Relaxed surfaces of Ti2C (P42/mnm)

Miller indices refer to the conventional cell with roughly a = 5.0 Å, c = 3.1 Å. A slab's termination, or an adsorbate's site, needn't be the most stable one. Unless it was free, the lattice is the bulk crystal's, which may come from another functional.

A (210) slab (20 C and 40 Ti atoms), relaxed in r2SCAN:
60
Lattice="3.1341 0 0 0 22.4328 0 0 0 25.9164" pbc="T T F"
Ti 1.567 1.123 7.852
Ti 1.567 12.099 8.158
C 0 13.437 8.311
C 0 2.361 8.361
Ti 0 6.256 8.381
Ti 0 17.553 8.411
Ti 0 9.439 8.69
Ti 1.567 14.795 8.814
Ti 0 21.004 9.004
Ti 1.567 3.554 9.143
C 1.567 22.334 9.435
C 1.567 5.627 9.511
C 1.567 16.83 9.503
Ti 1.567 7.666 10.216
Ti 0 1.273 10.353
Ti 0 12.923 10.433
Ti 1.567 18.798 10.391
C 0 9.038 10.699
Ti 0 16.305 10.916
C 0 20.141 10.859
Ti 0 5.214 10.98
Ti 1.567 10.413 10.964
Ti 1.567 21.469 11.357
C 1.567 12.387 11.764
C 1.567 1.097 11.928
Ti 1.567 3.142 12.42
Ti 1.567 14.353 12.538
Ti 0 8.323 12.687
Ti 0 19.504 12.847
C 0 4.487 12.958
C 0 15.703 12.958
Ti 0 11.902 13.069
Ti 0 0.651 13.229
Ti 1.567 17.053 13.378
Ti 1.567 5.832 13.496
C 1.567 7.876 13.988
C 1.567 19.019 14.153
Ti 1.567 9.937 14.56
Ti 0 3.759 14.937
Ti 0 15.101 15
Ti 1.567 20.993 14.952
C 0 11.265 15.057
C 0 22.368 15.217
Ti 1.567 12.608 15.526
Ti 0 18.483 15.483
Ti 0 7.7 15.563
Ti 1.567 1.308 15.7
C 1.567 3.346 16.406
C 1.567 14.576 16.413
C 1.567 9.072 16.481
Ti 1.567 5.419 16.773
Ti 0 10.402 16.913
Ti 1.567 16.611 17.102
Ti 0 21.967 17.227
Ti 0 2.717 17.535
Ti 0 13.853 17.506
C 0 6.612 17.555
C 0 17.969 17.605
Ti 1.567 19.307 17.758
Ti 1.567 7.85 18.065

A (101) slab (10 C and 20 Ti atoms), relaxed in r2SCAN:
30
Lattice="5.0161 0 0 0 5.9148 0 0 0 26.9197" pbc="T T F"
Ti 3.42 2.826 7.638
Ti 4.104 5.783 7.638
C 0.073 1.686 8.049
C 2.435 4.643 8.049
Ti 1.611 0.478 8.907
Ti 0.897 3.435 8.907
Ti 4.04 1.57 10.02
Ti 3.484 4.527 10.02
C 2.5 0.356 10.818
C 0.008 3.313 10.818
Ti 1.529 2.078 11.582
Ti 0.98 5.035 11.582
Ti 3.503 0.327 12.675
Ti 4.022 3.284 12.675
C 2.508 2.025 13.46
C 0 4.982 13.46
Ti 0.995 0.766 14.244
Ti 1.514 3.723 14.244
Ti 3.488 1.972 15.338
Ti 4.037 4.929 15.338
C 5.008 0.736 16.102
C 2.516 3.693 16.102
Ti 0.976 2.48 16.9
Ti 1.532 5.437 16.9
Ti 4.119 0.614 18.013
Ti 3.405 3.571 18.013
C 4.943 2.364 18.871
C 2.581 5.321 18.871
Ti 1.596 1.224 19.282
Ti 0.912 4.181 19.282

A (111) slab (20 C and 40 Ti atoms), relaxed in r2SCAN:
60
Lattice="5.9148 0 0 2.5933 11.3537 0 0 0 26.4431" pbc="T T F"
C 5.86 0.048 7.698
Ti 2.88 2.221 8.405
Ti 7.242 7.903 8.373
C 1.276 3.48 8.456
C 5.599 9.096 8.461
Ti 5.919 1.796 8.609
Ti 6.829 10.796 8.645
Ti 2.593 5.089 8.671
Ti 4.379 7.426 8.697
Ti 3.875 10.37 8.736
Ti 5.547 4.742 8.793
C 4.226 1.267 9.7
C 2.602 6.9 9.679
Ti 1.33 3.431 10.655
Ti 5.578 9.106 10.656
Ti 4.235 3.038 10.832
Ti 6.814 6.413 10.826
Ti 2.617 8.693 10.834
Ti 2.533 0.735 10.853
C 5.552 4.702 10.885
C 3.882 10.388 10.856
Ti 5.523 0.303 11.115
Ti 3.871 5.963 11.101
C 6.855 8.157 12.046
C 2.588 2.495 12.063
Ti 5.577 4.679 12.994
Ti 3.922 10.356 12.992
C 5.551 0.273 13.222
Ti 0.908 1.964 13.237
Ti 2.618 4.254 13.231
C 3.89 5.95 13.222
Ti 5.162 7.646 13.212
Ti 6.872 9.935 13.206
Ti 2.203 7.22 13.449
Ti 3.858 1.543 13.451
C 0.925 3.742 14.397
C 5.192 9.404 14.38
Ti 5.579 0.242 15.328
Ti 3.909 5.937 15.342
C 3.898 1.511 15.587
Ti 5.163 3.206 15.609
Ti 6.88 5.487 15.617
C 2.228 7.197 15.558
Ti 3.545 8.861 15.611
Ti 5.247 11.164 15.59
Ti 2.201 2.793 15.787
Ti 6.45 8.468 15.789
C 3.554 10.632 16.743
C 5.178 4.999 16.764
Ti 3.905 1.529 17.707
Ti 3.401 4.473 17.746
Ti 2.233 7.157 17.65
Ti 0.951 1.104 17.798
Ti 5.187 6.81 17.773
Ti 7.775 10.103 17.835
C 2.181 2.804 17.982
C 6.504 8.419 17.987
Ti 4.9 9.678 18.038
Ti 6.452 3.997 18.07
C 5.241 0.498 18.745

A (210) slab (10 C and 20 Ti atoms), relaxed in r2SCAN with the first 10 atoms held:
30
Lattice="3.1341 0 0 0 11.2164 0 0 0 25.2464" pbc="T T F"
C 0 8.973 10.715
Ti 0 5.157 10.948
Ti 1.567 10.328 11.167
C 1.567 1.122 11.837
Ti 1.567 3.132 12.507
Ti 0 8.303 12.725
C 0 4.487 12.958
Ti 0 0.67 13.191
Ti 1.567 5.841 13.41
C 1.567 7.851 14.08
Ti 1.567 1.188 7.719
C 0 2.419 8.243
Ti 0 6.339 8.389
Ti 0 9.851 8.852
Ti 1.567 3.61 9.01
C 1.567 11.188 9.288
C 1.567 5.651 9.506
Ti 0 1.353 10.266
Ti 1.567 7.637 10.289
Ti 1.567 9.828 14.887
Ti 0 3.874 14.985
C 0 11.207 15.173
Ti 0 7.339 15.413
Ti 1.567 1.382 15.636
C 1.567 3.41 16.406
Ti 1.567 5.47 17.019
Ti 0 10.793 17.17
Ti 0 2.764 17.54
C 0 6.822 17.533
Ti 1.567 8.161 17.699

A (320) slab (32 C and 64 Ti atoms), relaxed in r2SCAN:
96
Lattice="3.1341 0 0 0 36.1719 0 0 0 25.848" pbc="T T F"
Ti 0 17.629 7.328
Ti 1.567 12.62 7.476
Ti 0 35.706 7.583
C 0 13.912 7.8
Ti 1.567 30.581 8.058
C 0 31.918 8.066
Ti 1.567 15.268 8.34
Ti 1.567 33.364 8.342
C 1.567 17.404 8.595
Ti 0 24.887 8.771
Ti 0 28.029 8.794
C 1.567 35.462 8.865
Ti 0 6.761 8.994
Ti 0 10.262 9.011
Ti 1.567 19.529 8.996
C 1.567 11.644 9.226
C 0 20.933 9.23
Ti 1.567 1.393 9.318
C 0 2.796 9.524
Ti 1.567 22.258 9.597
Ti 1.567 4.126 9.882
Ti 0 13.144 9.899
Ti 0 17.179 10.035
C 1.567 24.369 9.963
C 1.567 6.227 10.195
Ti 0 31.708 10.226
Ti 0 35.14 10.283
Ti 1.567 26.45 10.556
Ti 1.567 8.307 10.686
C 0 27.886 10.83
Ti 1.567 29.293 10.897
C 0 9.694 10.983
Ti 1.567 11.076 11.271
Ti 0 20.475 11.37
Ti 0 24.019 11.418
C 1.567 13.217 11.46
C 1.567 31.307 11.62
Ti 0 2.366 11.663
Ti 0 5.965 11.693
Ti 1.567 15.303 11.72
C 0 16.692 12.081
Ti 1.567 33.362 12.14
Ti 1.567 18.1 12.382
C 0 34.771 12.357
Ti 1.567 0.008 12.63
Ti 0 13.021 12.811
C 1.567 20.181 12.779
Ti 0 27.539 12.892
Ti 0 9.239 13.037
Ti 0 30.892 12.956
C 1.567 2.079 13.069
Ti 1.567 22.252 13.218
Ti 1.567 4.159 13.466
C 0 23.66 13.491
Ti 1.567 25.07 13.708
C 0 5.568 13.767
Ti 1.567 6.957 14.128
Ti 0 16.294 14.155
Ti 0 19.894 14.185
C 1.567 27.125 14.228
C 1.567 9.042 14.388
Ti 0 34.413 14.43
Ti 0 1.785 14.478
Ti 1.567 11.184 14.577
C 0 12.565 14.865
Ti 1.567 29.139 14.951
C 0 30.546 15.018
Ti 1.567 13.952 15.162
Ti 1.567 31.982 15.292
Ti 0 23.292 15.565
Ti 0 26.723 15.622
C 1.567 16.033 15.653
Ti 0 5.08 15.813
Ti 0 9.116 15.949
C 1.567 34.063 15.885
Ti 1.567 18.133 15.966
Ti 1.567 0.001 16.251
C 0 19.464 16.324
Ti 1.567 20.867 16.53
C 0 1.327 16.618
C 1.567 10.615 16.622
Ti 0 11.998 16.837
Ti 1.567 2.731 16.852
Ti 0 15.499 16.854
C 1.567 22.969 16.983
Ti 0 30.403 17.054
Ti 0 33.545 17.077
C 1.567 4.856 17.253
Ti 1.567 6.992 17.508
Ti 1.567 25.068 17.506
C 0 26.514 17.782
Ti 1.567 27.85 17.79
C 0 8.348 18.048
Ti 0 22.726 18.265
Ti 1.567 9.64 18.372
Ti 0 4.631 18.52

A (310) slab (14 C and 28 Ti atoms), relaxed in r2SCAN with the first 16 atoms held:
42
Lattice="3.1341 0 0 0 15.8624 0 0 0 25.8037" pbc="T T F"
Ti 0 0.639 10.831
Ti 1.567 13.967 11.161
Ti 1.567 6.654 11.47
Ti 0 4.12 11.8
C 1.567 0 12.109
C 0 7.931 12.109
Ti 0 11.742 12.418
Ti 1.567 9.208 12.747
Ti 1.567 1.895 13.056
Ti 0 15.224 13.386
C 0 3.172 13.695
C 1.567 11.104 13.695
Ti 0 6.984 14.004
Ti 1.567 4.45 14.334
Ti 1.567 12.999 14.643
Ti 0 10.465 14.972
Ti 0 10.181 7.756
Ti 1.567 7.786 7.914
Ti 1.567 0.701 8.127
C 0 1.837 8.816
Ti 0 13.914 8.827
C 1.567 9.562 8.945
Ti 0 5.666 9.344
C 1.567 15.134 9.473
Ti 1.567 2.89 9.747
Ti 1.567 11.439 9.9
Ti 0 8.822 10.189
C 1.567 4.825 10.43
C 0 12.708 10.516
C 0 14.236 15.224
C 1.567 6.484 15.301
Ti 0 2.06 15.493
Ti 1.567 15.497 15.902
C 0 4.02 16.186
Ti 1.567 8.427 16.197
Ti 0 5.943 16.546
C 1.567 1.509 16.888
C 0 9.635 16.978
Ti 0 13.515 17.135
Ti 1.567 3.481 17.394
Ti 1.567 10.93 17.368
Ti 0 0.799 17.976

A (301) slab (14 C and 28 Ti atoms), relaxed in r2SCAN:
42
Lattice="5.0161 0 0 0 10.6567 0 0 0 25.0266" pbc="T T F"
Ti 3.355 8.719 7.913
Ti 4.141 3.439 7.973
Ti 1.839 4.966 8.558
Ti 0.725 10.22 8.624
C 2.385 2.952 8.725
C 0.029 8.241 8.768
Ti 4.183 6.334 9.222
Ti 3.346 1.041 9.271
C 2.491 9.75 9.411
Ti 0.822 2.385 10.046
Ti 1.686 7.749 10.012
C 5.016 0.447 10.336
C 2.485 5.759 10.318
Ti 3.396 3.817 10.588
Ti 4.136 9.151 10.614
Ti 1.669 10.373 11.414
Ti 0.868 5.06 11.49
C 4.973 3.182 11.819
C 2.575 8.458 11.861
Ti 3.418 6.554 12.028
Ti 4.133 1.249 12.071
Ti 1.625 2.526 12.955
Ti 0.91 7.879 12.998
C 2.465 0.593 13.208
C 0.067 5.975 13.166
Ti 3.376 9.373 13.537
Ti 4.177 4.059 13.613
Ti 1.628 5.282 14.412
Ti 0.888 10.615 14.439
C 2.507 3.329 14.691
C 4.993 8.673 14.708
Ti 3.33 1.391 14.981
Ti 4.194 6.683 15.015
C 4.999 4.683 15.616
Ti 0.838 2.735 15.755
Ti 1.675 8.099 15.804
C 4.893 0.823 16.302
C 2.537 6.191 16.258
Ti 3.233 4.213 16.402
Ti 4.347 9.466 16.469
Ti 1.633 0.337 17.054
Ti 0.846 5.713 17.114
